Relaxed structures: Im-3m Li(110) on I4/mmm NbGa3(001)

10 cells of Li(110) on 6 of NbGa3(001), with [1-1-2] along [120]; the film is strained by +3.2% and −2.7% in the plane and +0.6% along its normal. The learned potential PET-MAD placed the film on the substrate, for up to three pairs of terminations. DFT then relaxed up to 6 Å on each side of the interface, with the rest of the substrate held and the rest of the film rigid, and the same atoms of each slab alone.

The interface (Ga54Li50Nb18), relaxed in r2SCAN+rVV10:
122
Lattice="3.7789 7.5579 0 -7.5579 7.5579 0 0 0 38.4" pbc="T T F"
Ga -3.769 3.772 7.692
Ga 0.009 3.772 7.692
Ga -7.548 7.551 7.692
Ga -3.769 7.551 7.692
Ga 0.009 7.551 7.692
Ga -3.769 11.33 7.692
Nb -1.885 1.888 8.167
Nb -5.664 5.667 8.167
Nb -1.885 5.667 8.167
Nb 1.894 5.667 8.167
Nb -5.664 9.446 8.167
Nb -1.885 9.446 8.167
Ga 0.004 1.89 10.202
Ga -1.885 3.778 10.202
Ga -3.775 5.669 10.202
Ga 0.004 5.669 10.202
Ga -5.664 7.557 10.202
Ga -1.885 7.557 10.202
Ga 1.894 7.557 10.202
Ga -3.775 9.448 10.202
Ga 0.004 9.448 10.202
Ga -5.664 11.336 10.202
Ga -1.885 11.336 10.202
Ga -3.775 13.226 10.202
Ga -1.886 1.888 12.317
Ga -5.665 5.667 12.317
Ga -1.886 5.667 12.317
Ga 1.893 5.667 12.317
Ga -5.665 9.446 12.317
Ga -1.886 9.446 12.317
Nb -3.777 3.778 12.456
Nb 0.002 3.778 12.456
Nb -7.556 7.557 12.456
Nb -3.777 7.557 12.456
Nb 0.002 7.557 12.456
Nb -3.777 11.336 12.456
Ga 0 1.89 14.597
Ga -1.887 3.776 14.604
Ga 1.89 3.778 14.597
Ga -3.776 5.664 14.596
Ga 0.003 5.667 14.594
Ga -5.668 7.558 14.594
Ga -1.884 7.558 14.595
Ga 1.892 7.559 14.597
Ga 0.004 9.447 14.6
Ga -3.776 9.45 14.593
Ga -1.886 11.335 14.6
Ga -3.777 13.225 14.592
Nb -1.885 1.895 16.793
Nb -5.658 5.67 16.785
Nb -1.893 5.665 16.797
Nb 1.893 5.67 16.774
Ga -3.776 7.558 16.803
Ga 3.776 7.555 16.84
Nb -5.668 9.444 16.798
Nb -1.889 9.443 16.804
Ga 0.007 3.784 16.856
Ga 0.005 7.556 16.853
Ga -3.775 11.341 16.852
Ga 0 11.331 16.865
Ga -5.674 7.545 18.937
Ga 0.014 1.894 19.006
Ga -1.874 3.796 18.995
Ga 1.891 3.821 18.984
Ga -3.781 5.664 18.964
Ga 0.033 5.673 19.004
Ga -1.883 7.537 18.953
Ga 1.895 7.531 18.973
Ga -0.005 9.436 19.008
Ga -3.783 9.453 18.96
Ga -1.903 11.343 19.002
Ga -3.796 13.226 18.982
Li -1.852 1.935 20.833
Li -5.569 9.317 20.819
Li -5.514 5.814 20.88
Li -2.05 5.766 20.905
Li -2.024 9.303 20.855
Li 0.128 3.912 20.982
Li 0.168 7.43 21.006
Li 3.63 7.423 20.981
Li -0.053 11.256 20.954
Li -3.869 11.507 20.954
Li -3.718 7.913 23.06
Li 1.746 5.088 23.255
Li -1.496 3.526 23.491
Li -0.528 9.441 23.486
Li -4.064 4.947 23.608
Li -0.995 6.462 23.633
Li 2.052 8.061 23.576
Li -6.389 9.57 23.553
Li -3.142 10.921 23.602
Li -2.889 14.009 23.619
Li -0.397 1.538 25.992
Li -3.042 3.049 25.992
Li -0.019 4.561 25.992
Li -2.664 6.072 25.992
Li 3.004 6.072 25.992
Li -5.309 7.584 25.992
Li 0.359 7.584 25.992
Li -2.286 9.096 25.992
Li -4.931 10.607 25.992
Li -1.908 12.119 25.992
Li 1.121 2.284 28.43
Li -1.524 3.795 28.43
Li -4.169 5.307 28.43
Li 1.499 5.307 28.43
Li -6.814 6.818 28.43
Li -1.146 6.818 28.43
Li -3.791 8.33 28.43
Li 1.877 8.33 28.43
Li -0.768 9.841 28.43
Li -3.413 11.353 28.43
Li -0.394 1.533 30.816
Li -3.039 3.045 30.816
Li -0.016 4.556 30.816
Li -2.661 6.068 30.816
Li 3.007 6.068 30.816
Li -5.306 7.579 30.816
Li 0.362 7.579 30.816
Li -2.283 9.091 30.816
Li -4.929 10.603 30.816
Li -1.905 12.114 30.816

The strained slab of Im-3m Li(110) alone (Li50), relaxed in r2SCAN+rVV10:
50
Lattice="3.7789 7.5579 0 -7.5579 7.5579 0 0 0 23.04" pbc="T T F"
Li -0.426 1.574 6.699
Li -3.071 3.086 6.699
Li -0.048 4.597 6.699
Li -2.693 6.109 6.699
Li 2.975 6.109 6.699
Li -5.338 7.62 6.699
Li 0.33 7.62 6.699
Li -2.315 9.132 6.699
Li -4.96 10.644 6.699
Li -1.937 12.155 6.699
Li 1.088 2.328 9.083
Li -1.557 3.84 9.083
Li -4.203 5.351 9.083
Li 1.466 5.351 9.083
Li -6.848 6.863 9.083
Li -1.179 6.863 9.083
Li -3.825 8.374 9.083
Li 1.844 8.374 9.083
Li -0.802 9.886 9.083
Li -3.447 11.398 9.083
Li -0.428 1.577 11.517
Li -3.073 3.089 11.517
Li -0.05 4.6 11.517
Li -2.695 6.112 11.517
Li 2.973 6.112 11.517
Li -5.34 7.623 11.517
Li 0.328 7.623 11.517
Li -2.317 9.135 11.517
Li -4.963 10.646 11.517
Li -1.939 12.158 11.517
Li 1.09 2.323 13.955
Li -1.555 3.834 13.955
Li -4.2 5.346 13.955
Li 1.468 5.346 13.955
Li -6.845 6.858 13.955
Li -1.177 6.858 13.955
Li -3.822 8.369 13.955
Li 1.846 8.369 13.955
Li -0.799 9.881 13.955
Li -3.444 11.392 13.955
Li -0.425 1.572 16.341
Li -3.07 3.084 16.341
Li -0.047 4.596 16.341
Li -2.692 6.107 16.341
Li 2.976 6.107 16.341
Li -5.337 7.619 16.341
Li 0.331 7.619 16.341
Li -2.314 9.13 16.341
Li -4.96 10.642 16.341
Li -1.936 12.153 16.341

The interface (Ga54Li50Nb18), relaxed in r2SCAN+rVV10:
122
Lattice="3.7789 7.5579 0 -7.5579 7.5579 0 0 0 38.4" pbc="T T F"
Ga 0.001 1.897 7.671
Ga -1.894 3.784 7.658
Ga 1.885 3.784 7.658
Ga -3.778 5.676 7.671
Ga 0.001 5.676 7.671
Ga -5.673 7.563 7.658
Ga -1.894 7.563 7.658
Ga 1.885 7.563 7.658
Ga -3.778 9.454 7.671
Ga 0.001 9.454 7.671
Ga -1.894 11.342 7.658
Ga -3.778 13.233 7.671
Ga -1.883 1.889 9.831
Ga -5.662 5.668 9.831
Ga -1.884 5.668 9.831
Ga 1.895 5.668 9.831
Ga -5.662 9.447 9.831
Ga -1.883 9.447 9.831
Nb -3.776 3.777 9.992
Nb 0.003 3.777 9.992
Nb -7.555 7.556 9.992
Nb -3.776 7.556 9.992
Nb 0.003 7.556 9.992
Nb -3.776 11.335 9.992
Ga 0.003 1.89 12.091
Ga -1.888 3.781 12.091
Ga 1.891 3.781 12.091
Ga -3.776 5.668 12.091
Ga 0.003 5.668 12.091
Ga -5.667 7.56 12.091
Ga -1.888 7.56 12.091
Ga 1.891 7.56 12.091
Ga -3.776 9.447 12.091
Ga 0.003 9.447 12.091
Ga -1.888 11.339 12.091
Ga -3.776 13.226 12.091
Ga -3.779 3.78 14.335
Ga -0.001 3.778 14.325
Nb -5.668 5.67 14.271
Nb -1.89 5.67 14.267
Nb 1.893 5.665 14.27
Ga -7.556 7.555 14.338
Ga -3.778 7.554 14.349
Ga 0 7.553 14.332
Nb -5.666 9.444 14.27
Nb -1.887 9.443 14.27
Nb 1.889 9.443 14.267
Ga -3.775 11.335 14.329
Ga -0.009 1.887 16.49
Ga -1.899 3.792 16.487
Ga -3.784 5.678 16.521
Ga -0.007 5.662 16.496
Ga -1.889 7.542 16.511
Ga 1.893 7.543 16.495
Ga -5.673 7.553 16.517
Ga -3.769 9.437 16.502
Ga -0.001 9.439 16.481
Ga -5.666 11.332 16.476
Ga -1.881 11.342 16.495
Ga -3.767 13.221 16.51
Nb 0.005 3.779 18.542
Nb 0.004 11.326 18.547
Nb 3.771 7.546 18.596
Nb -3.778 7.552 18.609
Nb 0.002 7.569 18.564
Nb -3.793 11.32 18.557
Ga -1.874 1.898 18.903
Ga 1.88 5.678 18.942
Ga -5.676 9.429 18.908
Ga -1.899 9.45 18.948
Ga -1.868 5.66 19.099
Ga -1.901 13.18 19.072
Li -2.148 3.532 21.04
Li 0.19 5.445 21.028
Li 1.829 7.89 21.027
Li 0.386 2.291 21.069
Li -3.707 5.802 21.063
Li -5.897 7.378 21.07
Li -1.673 7.78 21.059
Li -4.058 9.528 21.059
Li -1.615 11.097 21.081
Li -4.103 12.859 21.087
Li 1.882 4.014 23.399
Li -0.203 8.722 23.449
Li -3.43 7.284 23.524
Li -3.674 4.169 23.622
Li -0.818 5.688 23.603
Li 2.445 7.051 23.633
Li -2.479 13.114 23.577
Li -1.036 2.619 23.673
Li -6.039 8.576 23.693
Li -2.979 10.216 23.679
Li 0.103 0.257 26.08
Li 0.481 3.28 26.08
Li -2.165 4.791 26.08
Li -4.81 6.303 26.08
Li 0.858 6.303 26.08
Li -1.787 7.814 26.08
Li -4.432 9.326 26.08
Li 1.236 9.326 26.08
Li -1.409 10.838 26.08
Li -4.054 12.349 26.08
Li -1.024 2.514 28.518
Li -3.67 4.026 28.518
Li 1.999 4.026 28.518
Li -0.646 5.537 28.518
Li -3.292 7.049 28.518
Li 2.377 7.049 28.518
Li -5.937 8.56 28.518
Li -0.269 8.56 28.518
Li -2.914 10.072 28.518
Li -2.536 13.095 28.518
Li 0.106 0.252 30.904
Li 0.484 3.275 30.904
Li -2.162 4.787 30.904
Li -4.807 6.298 30.904
Li 0.862 6.298 30.904
Li -1.784 7.81 30.904
Li -4.429 9.321 30.904
Li 1.239 9.321 30.904
Li -1.406 10.833 30.904
Li -4.051 12.344 30.904
